Relaxed crystal structures

Ca4Cr3VO16 (C222), relaxed in r2SCAN+U:
{"group": "C222", "cell": {"a": 6.294, "b": 10.247, "c": 10.253}, "sites": [["Ca", "2a", 0, 0, 0], ["Ca", "2c", 0.5, 0, 0.5], ["Ca", "4k", 0.25, 0.25, 0.2482], ["Cr", "2b", 0, 0.5, 0], ["Cr", "4k", 0.25, 0.25, 0.7522], ["V", "2d", 0, 0, 0.5], ["O", "8l", 0.0886, 0.1618, 0.8419], ["O", "8l", 0.0958, 0.3417, 0.6621], ["O", "8l", 0.159, 0.4106, 0.0897], ["O", "8l", 0.1666, 0.0932, 0.4074]]}

Ca8Cr7VO32 (I222), relaxed in r2SCAN+U:
{"group": "I222", "cell": {"a": 10.239, "b": 20.47, "c": 6.275}, "sites": [["V", "2a", 0, 0, 0], ["Cr", "2d", 0, 0.5, 0], ["Cr", "4h", 0.5, 0.2504, 0], ["Cr", "8k", 0.2512, 0.1255, 0.2462], ["Ca", "2c", 0, 0, 0.5], ["Ca", "2b", 0.5, 0, 0], ["Ca", "4g", 0, 0.7501, 0], ["Ca", "8k", 0.251, 0.1254, 0.7465], ["O", "8k", 0.093, 0.0465, 0.8329], ["O", "8k", 0.0899, 0.5448, 0.8409], ["O", "8k", 0.5899, 0.2953, 0.8412], ["O", "8k", 0.5894, 0.2055, 0.1599], ["O", "8k", 0.3402, 0.17, 0.4084], ["O", "8k", 0.1604, 0.08, 0.4013], ["O", "8k", 0.3419, 0.0809, 0.0874], ["O", "8k", 0.1621, 0.1709, 0.0874]]}

Ca7YCr7SiO32 (I222), relaxed in r2SCAN+U:
{"group": "I222", "cell": {"a": 10.197, "b": 20.38, "c": 6.233}, "sites": [["Si", "2a", 0, 0, 0], ["Cr", "2d", 0, 0.5, 0], ["Cr", "4h", 0.5, 0.2484, 0], ["Cr", "8k", 0.2477, 0.1244, 0.2518], ["Y", "2c", 0, 0, 0.5], ["Ca", "2b", 0.5, 0, 0], ["Ca", "4g", 0, 0.7484, 0], ["Ca", "8k", 0.2432, 0.1225, 0.7541], ["O", "8k", 0.087, 0.0436, 0.8329], ["O", "8k", 0.0903, 0.545, 0.8398], ["O", "8k", 0.5897, 0.2935, 0.839], ["O", "8k", 0.5906, 0.2032, 0.1593], ["O", "8k", 0.3377, 0.169, 0.4121], ["O", "8k", 0.1561, 0.0789, 0.4121], ["O", "8k", 0.3381, 0.0795, 0.0931], ["O", "8k", 0.1586, 0.17, 0.0931]]}

Ca8Cr7NbO32 (I222), relaxed in r2SCAN+U:
{"group": "I222", "cell": {"a": 10.26, "b": 20.507, "c": 6.327}, "sites": [["Nb", "2a", 0, 0, 0], ["Cr", "2d", 0, 0.5, 0], ["Cr", "4h", 0.5, 0.251, 0], ["Cr", "8k", 0.2533, 0.1264, 0.2397], ["Ca", "2c", 0, 0, 0.5], ["Ca", "2b", 0.5, 0, 0], ["Ca", "4g", 0, 0.7504, 0], ["Ca", "8k", 0.2536, 0.1264, 0.7406], ["O", "8k", 0.0984, 0.0491, 0.8148], ["O", "8k", 0.0897, 0.5447, 0.8421], ["O", "8k", 0.5903, 0.2958, 0.8436], ["O", "8k", 0.5883, 0.2063, 0.1606], ["O", "8k", 0.3408, 0.17, 0.4056], ["O", "8k", 0.1607, 0.08, 0.3861], ["O", "8k", 0.3447, 0.0822, 0.0825], ["O", "8k", 0.165, 0.1722, 0.0826]]}

Ba6Cr5VO24 (P21/m), relaxed in r2SCAN+U:
{"group": "P2_1/m", "cell": {"a": 9.176, "b": 16.596, "c": 7.345, "beta": 90.25}, "sites": [["Ba", "2e", 0.1857, 0.75, 0.1548], ["Ba", "4f", 0.1841, 0.0789, 0.1489], ["Ba", "2e", 0.6774, 0.75, 0.3276], ["Ba", "4f", 0.6829, 0.0894, 0.3493], ["V", "2e", 0.0649, 0.75, 0.6848], ["Cr", "4f", 0.0518, 0.086, 0.6931], ["Cr", "2e", 0.5644, 0.75, 0.8003], ["Cr", "4f", 0.5537, 0.083, 0.8075], ["O", "2e", 0.8855, 0.75, 0.5828], ["O", "4f", 0.8807, 0.0841, 0.6315], ["O", "2e", 0.4008, 0.75, 0.8876], ["O", "4f", 0.3851, 0.0869, 0.8768], ["O", "2e", 0.2002, 0.75, 0.5328], ["O", "4f", 0.1626, 0.0926, 0.5194], ["O", "2e", 0.6927, 0.75, 0.9554], ["O", "4f", 0.6718, 0.0805, 0.9743], ["O", "4f", 0.0794, 0.6672, 0.8158], ["O", "4f", 0.0863, 0.0042, 0.8122], ["O", "4f", 0.0788, 0.3362, 0.8266], ["O", "4f", 0.5839, 0.6695, 0.6721], ["O", "4f", 0.5779, 0.0028, 0.6793], ["O", "4f", 0.5835, 0.3365, 0.6826]]}

Mg6Cr5VO24 (P21/m), relaxed in r2SCAN+U:
{"group": "P2_1/m", "cell": {"a": 14.989, "b": 6.37, "c": 9.992, "beta": 113.18}, "sites": [["Mg", "4f", 0.1661, 0.0012, 0.2486], ["Mg", "4f", 0.4983, -0.0014, 0.2492], ["Mg", "4f", 0.8333, -0.0006, 0.2517], ["V", "2e", 0.715, 0.25, 0.427], ["Cr", "2e", 0.0471, 0.25, 0.4283], ["Cr", "2e", 0.3802, 0.25, 0.4295], ["Cr", "2e", 0.0479, 0.25, 0.9286], ["Cr", "2e", 0.3808, 0.25, 0.9288], ["Cr", "2e", 0.7145, 0.25, 0.9294], ["O", "4f", 0.7527, 0.0369, 0.37], ["O", "4f", 0.0843, 0.0448, 0.372], ["O", "4f", 0.4171, 0.0442, 0.3733], ["O", "4f", 0.085, 0.0447, 0.8727], ["O", "4f", 0.4186, 0.0449, 0.8736], ["O", "4f", 0.7517, 0.0443, 0.8737], ["O", "2e", 0.7633, 0.25, 0.6193], ["O", "2e", 0.0916, 0.25, 0.611], ["O", "2e", 0.4272, 0.25, 0.6122], ["O", "2e", 0.0936, 0.25, 0.1115], ["O", "2e", 0.4263, 0.25, 0.112], ["O", "2e", 0.7603, 0.25, 0.1115], ["O", "2e", 0.5866, 0.25, 0.3549], ["O", "2e", 0.9254, 0.25, 0.3588], ["O", "2e", 0.2585, 0.25, 0.3602], ["O", "2e", 0.9261, 0.25, 0.8608], ["O", "2e", 0.2592, 0.25, 0.8621], ["O", "2e", 0.5925, 0.25, 0.8603]]}

Ca12Cr11TaO48 (C222), relaxed in r2SCAN+U:
{"group": "C222", "cell": {"a": 30.736, "b": 6.304, "c": 10.248}, "sites": [["Ta", "2a", 0, 0, 0], ["Cr", "4e", 0.333, 0, 0], ["Cr", "4f", 0.1679, 0, 0.5], ["Cr", "2c", 0.5, 0, 0.5], ["Cr", "8l", 0.0846, 0.2399, 0.2533], ["Cr", "4k", 0.25, 0.25, 0.7508], ["Ca", "2b", 0, 0.5, 0], ["Ca", "4e", 0.167, 0, 0], ["Ca", "4f", 0.3325, 0, 0.5], ["Ca", "2d", 0, 0, 0.5], ["Ca", "8l", 0.0846, 0.7405, 0.2534], ["Ca", "4k", 0.25, 0.25, 0.2488], ["O", "8l", 0.0329, 0.8151, 0.0987], ["O", "8l", 0.5299, 0.8417, 0.5898], ["O", "8l", 0.363, 0.8425, 0.0898], ["O", "8l", 0.3032, 0.1596, 0.0894], ["O", "8l", 0.1977, 0.8417, 0.5903], ["O", "8l", 0.138, 0.1601, 0.5887], ["O", "8l", 0.1138, 0.4064, 0.3407], ["O", "8l", 0.0536, 0.3867, 0.1604], ["O", "8l", 0.0551, 0.0826, 0.3448], ["O", "8l", 0.1151, 0.0825, 0.1648], ["O", "8l", 0.2798, 0.4088, 0.8406], ["O", "8l", 0.2201, 0.4086, 0.6613]]}

Ca12Cr11TaO48 (C222), relaxed in r2SCANh:
{"group": "C222", "cell": {"a": 30.664, "b": 6.292, "c": 10.23}, "sites": [["Ta", "2a", 0, 0, 0], ["Cr", "4e", 0.3331, 0, 0], ["Cr", "4f", 0.168, 0, 0.5], ["Cr", "2c", 0.5, 0, 0.5], ["Cr", "8l", 0.0846, 0.2396, 0.2531], ["Cr", "4k", 0.25, 0.25, 0.751], ["Ca", "2b", 0, 0.5, 0], ["Ca", "4e", 0.1669, 0, 0], ["Ca", "4f", 0.3324, 0, 0.5], ["Ca", "2d", 0, 0, 0.5], ["Ca", "8l", 0.0849, 0.7402, 0.2544], ["Ca", "4k", 0.25, 0.25, 0.2484], ["O", "8l", 0.0329, 0.8154, 0.0988], ["O", "8l", 0.5298, 0.8424, 0.5895], ["O", "8l", 0.363, 0.8432, 0.0895], ["O", "8l", 0.3034, 0.1589, 0.089], ["O", "8l", 0.1977, 0.8426, 0.59], ["O", "8l", 0.1382, 0.1596, 0.5882], ["O", "8l", 0.1136, 0.4053, 0.3403], ["O", "8l", 0.0536, 0.3857, 0.1606], ["O", "8l", 0.0552, 0.0828, 0.3443], ["O", "8l", 0.1149, 0.0827, 0.165], ["O", "8l", 0.2797, 0.4082, 0.8404], ["O", "8l", 0.2201, 0.4079, 0.6617]]}

Ca7LaCr7SiO32 (I222), relaxed in r2SCAN+U:
{"group": "I222", "cell": {"a": 10.263, "b": 20.484, "c": 6.288}, "sites": [["Si", "2a", 0, 0, 0], ["Cr", "2d", 0, 0.5, 0], ["Cr", "4h", 0.5, 0.251, 0], ["Cr", "8k", 0.256, 0.1271, 0.2502], ["La", "2c", 0, 0, 0.5], ["Ca", "2b", 0.5, 0, 0], ["Ca", "4g", 0, 0.7519, 0], ["Ca", "8k", 0.2477, 0.1236, 0.7552], ["O", "8k", 0.0891, 0.0447, 0.8424], ["O", "8k", 0.0898, 0.5447, 0.8409], ["O", "8k", 0.5886, 0.2961, 0.8393], ["O", "8k", 0.5904, 0.2061, 0.157], ["O", "8k", 0.3445, 0.1718, 0.4095], ["O", "8k", 0.1665, 0.0821, 0.4112], ["O", "8k", 0.3451, 0.0821, 0.0922], ["O", "8k", 0.1655, 0.1716, 0.0926]]}
